Relaxed structures: Ba2V5O9

One point defect at a time was put into Ba2V5O9: O vacancy (site 4 of 4); Ba-on-V antisite (6-fold site); Ba vacancy. The perfect cell has 32 atoms. Its lattice was held, and the atoms relaxed.

A neutral O vacancy (site 4 of 4) in Ba2V5O9 (P4/mmm), 32-atom cell, spin-polarized, relaxed in r2SCAN (doubtful):
31
Lattice="3.9215 3.9215 0 3.9215 -3.9215 0 0 3.9215 -11.717" pbc="T T T"
O 1.961 3.922 -11.702
O 5.882 3.922 -11.702
O 3.922 5.882 -11.661
Ba 3.922 -0.025 -9.787
Ba 3.922 3.946 -9.787
O 2.075 1.961 -9.675
O 5.768 1.961 -9.675
V 1.893 1.961 -7.808
V 5.95 1.961 -7.808
O 1.961 3.922 -7.793
O 5.882 3.922 -7.793
O 3.922 5.882 -7.753
O 3.922 0.008 -5.883
V 1.961 3.922 -5.862
O 3.922 3.914 -5.883
V 5.882 3.922 -5.862
V 3.922 -1.961 -5.825
V 3.922 1.961 -5.829
O 1.961 0 -3.96
O 5.882 0 -3.96
V 1.96 1.961 -3.952
V 5.883 1.961 -3.952
O 3.922 -1.961 -3.937
O 3.922 1.961 -3.949
Ba 3.922 0.004 -1.963
O 1.972 1.961 -1.962
O 5.871 1.961 -1.962
Ba 3.922 3.918 -1.963
V 1.977 -1.961 -0.022
O 3.922 -1.961 -0.006
V 5.866 -1.961 -0.022

A neutral O vacancy (site 4 of 4) in Ba2V5O9 (P4/mmm), 32-atom cell, spin-polarized, relaxed in PBEsol (doubtful):
31
Lattice="3.8956 3.8956 0 3.8956 -3.8956 0 0 3.8956 -11.6503" pbc="T T T"
O 1.948 3.896 -11.642
O 5.843 3.896 -11.642
O 3.896 5.843 -11.61
Ba 3.896 -0.01 -9.722
O 2.011 1.948 -9.667
O 5.78 1.948 -9.667
Ba 3.896 3.905 -9.722
O 1.948 3.896 -7.753
O 5.843 3.896 -7.753
V 1.88 1.948 -7.731
V 5.911 1.948 -7.731
O 3.896 5.843 -7.743
V 3.896 -1.948 -5.8
O 3.896 0.008 -5.843
V 3.896 1.948 -5.813
V 1.948 3.896 -5.835
O 3.896 3.888 -5.843
V 5.843 3.896 -5.835
O 3.896 -1.948 -3.915
O 1.948 0 -3.929
O 5.843 0 -3.929
V 1.952 1.948 -3.927
O 3.896 1.948 -3.921
V 5.839 1.948 -3.927
Ba 3.896 0 -1.95
Ba 3.896 3.896 -1.95
O 1.955 1.948 -1.922
O 5.836 1.948 -1.922
V 1.955 -1.948 -0.011
O 3.896 -1.948 -0.005
V 5.836 -1.948 -0.011

A neutral O vacancy (site 4 of 4) in Ba2V5O9 (P4/mmm), 32-atom cell, spin-polarized, relaxed in r2SCAN+rVV10 (doubtful):
31
Lattice="3.9122 3.9122 0 3.9122 -3.9122 0 0 3.9122 -11.6773" pbc="T T T"
O 1.956 3.912 -11.663
O 5.868 3.912 -11.663
O 3.912 5.868 -11.623
Ba 3.912 -0.025 -9.749
Ba 3.912 3.938 -9.749
O 2.067 1.956 -9.648
O 5.757 1.956 -9.648
V 1.897 1.956 -7.78
V 5.927 1.956 -7.78
O 1.956 3.912 -7.77
O 5.868 3.912 -7.77
O 3.912 5.868 -7.73
O 3.912 0.007 -5.862
O 3.912 3.905 -5.862
V 3.912 -1.956 -5.806
V 3.912 1.956 -5.818
V 1.956 3.912 -5.842
V 5.868 3.912 -5.842
O 3.912 -1.956 -3.919
O 1.956 0 -3.941
O 5.868 0 -3.941
V 1.956 1.956 -3.939
O 3.912 1.956 -3.932
V 5.868 1.956 -3.939
Ba 3.912 0.004 -1.957
O 1.967 1.956 -1.953
O 5.857 1.956 -1.953
Ba 3.912 3.908 -1.957
V 1.972 -1.956 -0.021
O 3.912 -1.956 -0.007
V 5.853 -1.956 -0.021

A neutral Ba-on-V antisite (6-fold site) in Ba2V5O9 (P4/mmm), 32-atom cell, relaxed in r2SCAN:
{"group": "I4/mmm", "cell": {"a": 5.546, "c": 23.434}, "sites": [["Ba", "2b", 0, 0, 0.5], ["Ba", "8g", 0, 0.5, 0.0862], ["O", "4d", 0, 0.5, 0.25], ["O", "4e", 0, 0, 0.0888], ["O", "4e", 0, 0, 0.4002], ["O", "8h", 0.2183, 0.2183, 0], ["O", "16m", 0.2488, 0.2488, 0.17], ["V", "2a", 0, 0, 0], ["V", "4e", 0, 0, 0.1707], ["V", "4e", 0, 0, 0.3253], ["V", "8f", 0.25, 0.25, 0.25]]}

A neutral Ba-on-V antisite (6-fold site) in Ba2V5O9 (P4/mmm), 32-atom cell, relaxed in PBEsol:
{"group": "I4/mmm", "cell": {"a": 5.509, "c": 23.301}, "sites": [["Ba", "2b", 0, 0, 0.5], ["Ba", "8g", 0, 0.5, 0.0863], ["O", "4d", 0, 0.5, 0.25], ["O", "4e", 0, 0, 0.0884], ["O", "4e", 0, 0, 0.4008], ["O", "8h", 0.2195, 0.2195, 0], ["O", "16m", 0.2489, 0.2489, 0.1695], ["V", "2a", 0, 0, 0], ["V", "4e", 0, 0, 0.1703], ["V", "4e", 0, 0, 0.3255], ["V", "8f", 0.25, 0.25, 0.25]]}

A neutral Ba-on-V antisite (6-fold site) in Ba2V5O9 (P4/mmm), 32-atom cell, relaxed in r2SCAN+rVV10:
{"group": "I4/mmm", "cell": {"a": 5.533, "c": 23.355}, "sites": [["Ba", "2b", 0, 0, 0.5], ["Ba", "8g", 0, 0.5, 0.0861], ["O", "4d", 0, 0.5, 0.25], ["O", "4e", 0, 0, 0.0886], ["O", "4e", 0, 0, 0.4003], ["O", "8h", 0.2185, 0.2185, 0], ["O", "16m", 0.2489, 0.2489, 0.1698], ["V", "2a", 0, 0, 0], ["V", "4e", 0, 0, 0.1707], ["V", "4e", 0, 0, 0.3253], ["V", "8f", 0.25, 0.25, 0.25]]}

A neutral Ba vacancy in Ba2V5O9 (P4/mmm), 32-atom cell, relaxed in r2SCAN:
{"group": "I4mm", "cell": {"a": 5.546, "c": 23.434}, "sites": [["Ba", "2a", 0, 0, 0.0786], ["Ba", "2a", 0, 0, 0.4157], ["Ba", "2a", 0, 0, 0.5819], ["O", "2a", 0, 0, 0.2506], ["O", "2a", 0, 0, 0.7507], ["O", "4b", 0, 0.5, 0.0857], ["O", "4b", 0, 0.5, 0.4185], ["O", "8c", 0.2469, 0.2469, 0.4994], ["O", "8c", 0.2483, 0.2483, 0.3321], ["O", "8c", 0.2497, 0.2497, 0.1697], ["V", "4b", 0, 0.5, 0.1669], ["V", "4b", 0, 0.5, 0.3334], ["V", "4b", 0, 0.5, 0.4927], ["V", "8c", 0.2496, 0.2496, 0.7518]]}

A neutral Ba vacancy in Ba2V5O9 (P4/mmm), 32-atom cell, relaxed in PBEsol:
{"group": "I4mm", "cell": {"a": 5.509, "c": 23.301}, "sites": [["Ba", "2a", 0, 0, 0.0785], ["Ba", "2a", 0, 0, 0.4164], ["Ba", "2a", 0, 0, 0.5817], ["O", "2a", 0, 0, 0.2505], ["O", "2a", 0, 0, 0.7508], ["O", "4b", 0, 0.5, 0.0842], ["O", "4b", 0, 0.5, 0.4179], ["O", "8c", 0.247, 0.247, 0.4995], ["O", "8c", 0.2482, 0.2482, 0.3322], ["O", "8c", 0.2498, 0.2498, 0.1689], ["V", "4b", 0, 0.5, 0.1669], ["V", "4b", 0, 0.5, 0.3354], ["V", "4b", 0, 0.5, 0.4945], ["V", "8c", 0.2497, 0.2497, 0.7514]]}

A neutral Ba vacancy in Ba2V5O9 (P4/mmm), 32-atom cell, relaxed in r2SCAN+rVV10:
{"group": "I4mm", "cell": {"a": 5.533, "c": 23.355}, "sites": [["Ba", "2a", 0, 0, 0.0788], ["Ba", "2a", 0, 0, 0.4159], ["Ba", "2a", 0, 0, 0.582], ["O", "2a", 0, 0, 0.2506], ["O", "2a", 0, 0, 0.7507], ["O", "4b", 0, 0.5, 0.0849], ["O", "4b", 0, 0.5, 0.4184], ["O", "8c", 0.247, 0.247, 0.4994], ["O", "8c", 0.2484, 0.2484, 0.3322], ["O", "8c", 0.2497, 0.2497, 0.1693], ["V", "4b", 0, 0.5, 0.167], ["V", "4b", 0, 0.5, 0.334], ["V", "4b", 0, 0.5, 0.4934], ["V", "8c", 0.2496, 0.2496, 0.7516]]}
